Relaxed structures from a DFT study of an O vacancy near the interface of SiO2 on the polar faces of 4H-SiC

They can include metastable forms and reference structures, such as a clean host or a free molecule. Learned potentials proposed many of the starting structures, and made any amorphous part.

A periodic cell (C91H8O62Si120, charge +1, net moment 1 μB), relaxed in HSE06:
281
Lattice="11.0972 0 0 -0.4268 11.089 0 -0.8096 0.6209 25.9901" pbc="T T T"
C 4.06 4.639 0.52
C 3.169 7.632 0.642
C 7.963 1.053 0.742
C 4.932 1.641 0.658
C 0.968 5.307 0.734
C 6.151 6.869 0.716
C 8.261 9.047 0.691
C 10.849 0.121 0.779
C 1.885 2.387 0.773
C 10.011 3.06 0.805
C 7.031 3.897 0.791
C 9.18 6.076 0.817
C 0.178 8.296 0.814
C 5.306 9.825 0.785
C 2.316 10.565 0.768
Si 3.625 2.903 1.244
Si 2.75 5.858 1.181
Si 5.735 5.135 1.306
Si 7.85 7.333 1.349
Si 4.875 8.094 1.341
Si 7.031 10.335 1.282
Si 1.458 0.667 1.389
Si 6.595 2.182 1.358
Si 0.605 3.586 1.397
Si 8.734 4.327 1.403
Si -0.229 6.591 1.445
Si 1.891 8.825 1.352
Si 9.973 9.507 1.377
Si 4.032 11.049 1.367
Si 9.631 1.372 1.51
C 2.747 5.847 3.133
C 6.591 2.155 3.245
C 3.617 2.902 3.171
C 5.724 5.116 3.205
C 7.872 7.327 3.236
C 4.874 8.078 3.225
C 1.9 8.809 3.24
C 7.03 10.317 3.199
C 4.031 11.04 3.247
C 1.465 0.672 3.269
C 9.599 1.392 3.344
C 0.616 3.613 3.275
C 8.732 4.362 3.275
C -0.225 6.576 3.299
C 9.993 9.525 3.262
Si 5.306 3.39 3.846
Si 2.338 4.13 3.825
Si 4.444 6.346 3.825
Si 6.588 8.576 3.837
Si 6.166 0.433 3.863
Si 3.181 1.182 3.859
Si 0.207 1.899 3.926
Si 8.294 2.637 3.894
Si 10.442 4.848 3.897
Si 7.434 5.6 3.855
Si 1.493 7.076 3.854
Si 9.577 7.809 3.889
Si 3.601 9.311 3.867
Si 0.613 10.03 3.881
Si 8.722 10.754 3.902
C 5.307 3.382 5.747
C 2.338 4.128 5.738
C 7.437 5.598 5.749
C 4.447 6.345 5.73
C 6.584 8.567 5.738
C 6.163 0.418 5.757
C 3.178 1.175 5.764
C 0.196 1.899 5.801
C 8.291 2.633 5.776
C 10.438 4.852 5.777
C 1.489 7.076 5.752
C 9.579 7.81 5.774
C 3.6 9.306 5.764
C 0.615 10.032 5.778
C 8.718 10.756 5.784
Si 1.476 0.67 6.402
Si 9.573 1.397 6.384
Si 6.579 2.139 6.374
Si 3.607 2.894 6.384
Si 0.635 3.631 6.38
Si 8.722 4.363 6.37
Si 5.723 5.113 6.355
Si 2.757 5.846 6.38
Si -0.221 6.582 6.37
Si 7.858 7.33 6.357
Si 4.877 8.068 6.366
Si 1.9 8.8 6.388
Si 10.005 9.534 6.396
Si 7.008 10.279 6.392
Si 4.03 11.028 6.387
C 5.718 5.112 8.241
C 7.855 7.333 8.236
C 1.472 0.672 8.298
C 9.57 1.391 8.261
C 6.574 2.127 8.26
C 3.606 2.887 8.287
C 0.638 3.63 8.263
C 8.725 4.357 8.252
C 2.752 5.843 8.281
C -0.217 6.586 8.252
C 4.877 8.064 8.265
C 1.897 8.8 8.286
C 10.005 9.539 8.285
C 7.007 10.28 8.288
C 4.026 11.022 8.288
Si 10.034 3.105 8.846
Si 6.984 3.859 8.828
Si 9.157 6.114 8.817
Si 7.867 0.919 8.907
Si 4.874 1.653 8.933
Si 1.903 2.403 8.923
Si 4.026 4.609 8.912
Si 1.046 5.348 8.908
Si 6.155 6.831 8.878
Si 3.178 7.566 8.911
Si 0.188 8.306 8.904
Si 8.292 9.045 8.891
Si 5.299 9.783 8.911
Si 2.324 10.525 8.914
Si -0.671 11.268 8.906
C 10.045 3.09 10.715
C 6.976 3.847 10.68
C 9.157 6.116 10.667
C 7.869 0.918 10.827
C 1.899 2.41 10.834
C 4.029 4.609 10.823
C 1.043 5.342 10.821
C 6.156 6.827 10.777
C 3.177 7.567 10.821
C 0.176 8.304 10.809
C 8.29 9.04 10.79
C 5.297 9.779 10.82
C 2.318 10.525 10.808
C -0.677 11.277 10.809
C 4.87 1.65 10.865
Si 8.724 4.352 11.084
Si 1.466 0.679 11.41
Si 9.575 1.424 11.446
Si 6.595 2.167 11.434
Si 5.761 5.089 11.379
Si -0.266 6.559 11.39
Si 7.875 7.29 11.362
Si 4.887 8.052 11.447
Si 1.886 8.801 11.419
Si 9.993 9.555 11.399
Si 7.011 10.266 11.405
Si 3.592 2.902 11.496
Si 0.596 3.621 11.457
Si 2.755 5.841 11.451
Si 4.013 10.999 11.467
C 8.733 4.333 12.809
C 1.468 0.678 13.274
C 5.809 5.072 13.262
C -0.293 6.532 13.294
C 7.897 7.255 13.26
C 1.862 8.798 13.297
C 9.981 9.58 13.313
C 7.005 10.245 13.302
C 6.611 2.172 13.368
C 0.551 3.625 13.418
C 2.772 5.855 13.361
C 4.902 8.039 13.391
C 4.016 10.977 13.402
C 9.564 1.45 13.474
C 3.573 2.921 13.464
Si 10.181 4.791 13.843
Si 7.624 5.427 13.778
Si 9.584 7.808 13.809
Si 6.167 0.417 13.9
Si 8.337 2.892 13.874
Si 4.544 6.28 13.922
Si 1.414 7.069 13.899
Si 6.642 8.477 13.918
Si 0.612 10.052 13.895
Si 8.667 10.787 13.896
Si 3.161 1.149 13.96
Si 0.226 1.876 14.01
Si 5.339 3.407 13.959
Si 2.237 4.196 14.05
Si 3.549 9.209 14.023
C 8.701 4.415 15.129
H 1.252 7.138 15.349
O 9.556 7.981 15.443
O 4.801 6.137 15.548
O 0.636 10.221 15.54
O 5.827 11.452 15.536
O 2.982 1.007 15.594
O 5.518 3.609 15.589
O 6.966 8.428 15.569
O 3.335 8.943 15.636
O 0.454 1.663 15.669
O 1.992 4.486 15.668
O 8.354 10.535 15.747
Si 1.554 0.537 16.22
H 8.676 4.454 16.214
Si 8.425 8.842 16.164
Si 5.195 4.891 16.522
Si 6.95 11.255 16.637
Si 2.409 5.139 17.101
O 2.498 6.752 17.081
Si 3.127 8.247 17.099
O 7.838 1.578 17.201
H -0.422 1.915 17.262
O 3.884 4.559 17.41
O 6.277 5.246 17.66
O 4.619 8.218 17.722
O 8.826 8.831 17.69
O 6.48 10.189 17.724
O 1.271 11.482 17.811
O 10.277 1.629 18.093
O 2.127 9.082 18.051
O 1.52 4.609 18.34
Si 8.795 2.135 18.413
O 8.724 3.751 18.494
Si 5.736 8.989 18.572
O 9.064 6.415 18.706
Si 4.529 2.416 18.925
Si 1.535 10.31 18.927
O 6.864 7.93 19.027
Si 8.482 7.896 18.969
Si 5.897 5.108 19.277
O 2.978 2.622 19.374
Si 8.736 5.032 19.496
O 5.106 1.067 19.61
O 5.419 3.599 19.574
Si 1.895 3.759 19.69
H 4.898 6.085 19.7
O 0.138 10.014 19.674
O 8.267 1.441 19.761
O 5.05 9.599 19.872
O 7.269 5.26 20.121
O 2.617 10.658 20.086
O 0.554 3.043 20.224
O 9.122 8.57 20.261
Si 4.196 10.854 20.413
O 9.79 4.823 20.681
Si -0.95 9.686 20.827
O 2.446 4.726 20.888
Si 8.737 1.17 21.285
Si -0.472 3.606 21.344
O 9.272 10.958 21.298
O 9.612 2.442 21.759
O 1.054 6.725 21.781
O 4.582 10.976 21.969
O -0.213 9.034 22.103
O 7.408 1.031 22.201
Si 1.675 5.288 22.202
O 0.447 4.244 22.527
Si 0.2 7.648 22.796
Si 5.656 11.615 23.006
O 9.972 6.805 23.231
O 2.553 5.545 23.529
O 5.246 1.586 23.863
O 8.838 4.465 24.123
O 1.144 7.925 24.081
O 4.097 3.706 24.234
O 6.141 10.612 24.161
O 9.777 2.05 24.346
O 5.088 5.993 24.338
O 3.939 8.188 24.285
O 6.681 8.242 24.31
O 2.39 10.121 24.346
O 8.691 10.412 24.347
O 2.635 1.58 24.377
O -0.002 11.248 24.354
Si 9.592 5.882 24.496
Si 3.687 5.184 24.629
Si 4.08 2.212 24.763
Si 5.32 7.517 24.841
Si 2.447 8.57 24.786
Si 7.293 9.695 24.815
Si 1.501 11.324 24.915
Si 9.633 11.642 24.908
Si 8.804 3.13 25.072
O -0.098 5.671 25.314
O 7.462 2.135 25.355
O 8.552 6.761 25.377
H 0.993 3.017 25.669
H 6.255 4.508 25.687
H -0.649 8.868 25.71
H 4.47 10.457 25.681

A periodic cell (C91H8O62Si120), relaxed in HSE06:
281
Lattice="11.0972 0 0 -0.4268 11.089 0 -0.8096 0.6209 25.9901" pbc="T T T"
C 4.058 4.642 0.511
C 3.166 7.631 0.636
C 4.936 1.641 0.67
C 0.972 5.306 0.739
C 6.154 6.872 0.718
C 8.27 9.044 0.712
C 10.851 0.124 0.783
C 7.964 1.056 0.752
C 1.887 2.389 0.779
C 10.015 3.06 0.809
C 7.032 3.899 0.795
C 9.189 6.078 0.809
C 0.182 8.3 0.818
C 5.305 9.827 0.794
C 2.319 10.569 0.775
Si 3.628 2.906 1.248
Si 2.752 5.859 1.184
Si 5.734 5.138 1.306
Si 4.874 8.095 1.343
Si 7.033 10.337 1.289
Si 1.46 0.67 1.398
Si 6.597 2.185 1.371
Si 0.607 3.587 1.405
Si 8.738 4.33 1.402
Si -0.225 6.593 1.448
Si 7.854 7.332 1.356
Si 1.895 8.827 1.356
Si 9.98 9.51 1.39
Si 4.034 11.051 1.379
Si 9.633 1.374 1.518
C 2.749 5.853 3.136
C 3.619 2.909 3.175
C 5.724 5.122 3.207
C 7.874 7.33 3.24
C 4.874 8.083 3.227
C 1.903 8.816 3.244
C 7.032 10.324 3.205
C 1.467 0.678 3.276
C 6.593 2.162 3.254
C 0.617 3.619 3.28
C 8.734 4.369 3.274
C -0.223 6.582 3.301
C 9.996 9.532 3.271
C 4.033 11.046 3.256
C 9.6 1.399 3.35
Si 2.34 4.136 3.834
Si 4.445 6.353 3.833
Si 6.589 8.582 3.844
Si 6.168 0.44 3.875
Si 3.183 1.19 3.869
Si 0.209 1.906 3.936
Si 8.296 2.645 3.903
Si 5.307 3.398 3.856
Si 10.443 4.855 3.904
Si 7.435 5.606 3.863
Si 1.495 7.082 3.861
Si 9.579 7.815 3.898
Si 3.604 9.318 3.877
Si 0.616 10.036 3.892
Si 8.723 10.761 3.912
C 2.34 4.138 5.744
C 4.449 6.357 5.737
C 6.585 8.579 5.744
C 6.165 0.43 5.766
C 3.18 1.186 5.771
C 0.196 1.909 5.808
C 8.292 2.645 5.782
C 5.308 3.394 5.755
C 10.438 4.862 5.781
C 7.437 5.609 5.754
C 1.489 7.086 5.756
C 9.579 7.82 5.779
C 3.602 9.317 5.77
C 0.616 10.042 5.785
C 8.719 10.767 5.791
Si 1.477 0.681 6.414
Si 9.573 1.408 6.397
Si 6.58 2.151 6.388
Si 3.608 2.906 6.397
Si 0.636 3.642 6.39
Si 8.722 4.375 6.382
Si 5.724 5.125 6.369
Si 2.758 5.857 6.391
Si -0.221 6.592 6.379
Si 7.859 7.342 6.371
Si 4.88 8.081 6.38
Si 1.902 8.811 6.399
Si 10.004 9.544 6.41
Si 7.009 10.291 6.407
Si 4.032 11.039 6.401
C 7.854 7.351 8.246
C 1.472 0.686 8.302
C 9.569 1.407 8.268
C 6.574 2.142 8.27
C 3.607 2.901 8.295
C 0.638 3.644 8.267
C 8.723 4.374 8.259
C 5.719 5.128 8.251
C 2.753 5.858 8.288
C -0.219 6.598 8.254
C 4.88 8.082 8.274
C 1.9 8.813 8.288
C 10.002 9.552 8.294
C 7.006 10.297 8.298
C 4.028 11.037 8.297
Si 6.983 3.873 8.845
Si 9.154 6.133 8.833
Si 7.866 0.934 8.929
Si 1.903 2.417 8.934
Si 10.033 3.122 8.858
Si 4.026 4.624 8.926
Si 1.046 5.363 8.918
Si 6.156 6.848 8.897
Si 3.181 7.583 8.924
Si 0.19 8.318 8.91
Si 8.286 9.065 8.917
Si 5.301 9.802 8.934
Si 2.325 10.539 8.926
Si -0.671 11.283 8.919
Si 4.876 1.668 8.951
C 10.043 3.111 10.717
C 6.972 3.863 10.695
C 9.151 6.14 10.679
C 7.867 0.942 10.84
C 1.899 2.428 10.838
C 4.028 4.626 10.83
C 1.042 5.361 10.825
C 6.155 6.849 10.792
C 3.183 7.586 10.827
C 0.182 8.314 10.798
C 8.28 9.069 10.814
C 5.298 9.804 10.838
C 2.318 10.542 10.814
C -0.678 11.293 10.809
C 4.871 1.667 10.88
Si 8.721 4.372 11.098
Si 1.463 0.694 11.418
Si 5.761 5.11 11.395
Si -0.269 6.579 11.402
Si 7.87 7.319 11.397
Si 1.886 8.817 11.425
Si 10.002 9.562 11.405
Si 9.577 1.445 11.465
Si 6.594 2.181 11.468
Si 3.592 2.918 11.509
Si 0.594 3.64 11.464
Si 2.755 5.861 11.459
Si 4.891 8.08 11.471
Si 7.002 10.305 11.466
Si 4.011 11.016 11.495
C 8.726 4.356 12.821
C 1.464 0.697 13.276
C 5.806 5.101 13.273
C -0.299 6.549 13.299
C 7.886 7.29 13.291
C 1.863 8.813 13.298
C 10.001 9.578 13.272
C 9.57 1.472 13.44
C 6.607 2.197 13.403
C 0.553 3.645 13.415
C 2.774 5.877 13.362
C 4.907 8.077 13.408
C 6.993 10.312 13.366
C 4 10.997 13.419
C 3.573 2.938 13.469
Si 10.181 4.811 13.848
Si 7.627 5.456 13.796
Si 8.343 2.902 13.884
Si 4.545 6.322 13.919
Si 1.407 7.087 13.896
Si 9.583 7.832 13.85
Si 0.604 10.063 13.889
Si 8.714 10.796 13.944
Si 6.131 0.465 14.025
Si 3.147 1.166 13.977
Si 0.212 1.893 13.999
Si 5.337 3.439 13.971
Si 2.239 4.212 14.042
Si 6.649 8.548 13.975
Si 3.539 9.229 14.042
C 8.709 4.429 15.137
H 1.242 7.153 15.342
O 4.798 6.205 15.545
O 9.528 7.958 15.479
O 0.662 10.23 15.533
O 5.912 0.55 15.641
O 2.941 1.054 15.616
O 5.493 3.662 15.603
O 6.98 8.581 15.604
O 8.73 10.527 15.572
O 0.415 1.674 15.658
O 2.004 4.483 15.66
O 3.307 8.941 15.657
Si 8.479 9.017 16.133
Si 1.51 0.559 16.226
H 8.692 4.469 16.222
Si 5.198 4.968 16.516
H 10.356 1.742 17.053
Si 2.401 5.139 17.093
O 2.389 6.753 17.085
Si 3.049 8.237 17.111
Si 6.041 0.846 17.235
O 7.378 1.763 17.347
O 3.898 4.631 17.406
O 6.296 5.318 17.639
O 8.741 8.95 17.699
O 4.5 8.137 17.797
O 1.21 11.498 17.825
O 9.963 1.488 17.897
O 5.859 10.445 17.892
O 2.071 9.106 18.064
O 1.538 4.544 18.321
Si 8.576 2.131 18.362
O 8.729 3.754 18.444
O 8.928 6.467 18.696
Si 5.509 9.051 18.651
Si 4.68 2.101 18.883
Si 8.367 7.975 18.928
Si 1.455 10.319 18.94
O 6.759 8.096 19.023
O 3.117 2.563 19.113
O 5.594 3.377 19.244
Si 5.929 4.954 19.219
Si 8.734 5.032 19.442
Si 1.996 3.627 19.595
O 0.044 10.005 19.645
O 8.19 1.451 19.777
H 4.861 5.786 19.763
O 4.788 9.441 20.035
O 5.024 1.046 20.06
O 7.266 5.143 20.118
O 0.65 2.908 20.154
O 2.484 10.667 20.163
O 9.036 8.556 20.263
O 9.878 4.777 20.547
Si 4.05 10.739 20.626
O 2.519 4.583 20.836
Si 10.083 9.65 20.812
Si -0.422 3.531 21.218
Si 8.7 1.149 21.27
O 9.23 10.928 21.318
O 9.625 2.415 21.694
O 1.101 6.649 21.727
O -0.216 8.961 22.043
Si 1.719 5.196 22.121
O 7.372 0.973 22.206
O 4.514 10.774 22.175
O 0.48 4.166 22.423
Si 0.24 7.585 22.733
Si 5.64 11.557 23.05
O 10.018 6.747 23.203
O 2.571 5.464 23.473
O 5.248 1.576 23.865
O 1.187 7.888 24.017
O 8.837 4.465 24.135
O 9.754 2.041 24.337
O 4.152 3.702 24.262
O 5.081 6.006 24.329
O 3.948 8.205 24.29
O 6.689 8.246 24.316
O 2.366 10.116 24.348
O 6.168 10.639 24.257
O 2.646 1.584 24.388
O 8.715 10.388 24.364
O 0.003 11.269 24.356
Si 9.612 5.873 24.491
Si 3.69 5.175 24.611
Si 4.097 2.206 24.776
Si 5.323 7.524 24.842
Si 2.445 8.563 24.772
Si 7.316 9.685 24.845
Si 1.503 11.331 24.923
Si 9.634 11.642 24.911
Si 8.799 3.128 25.076
O -0.083 5.665 25.319
O 7.452 2.147 25.367
O 8.584 6.777 25.368
H 0.994 3.02 25.675
H 6.251 4.504 25.691
H -0.649 8.875 25.714
H 4.468 10.461 25.692
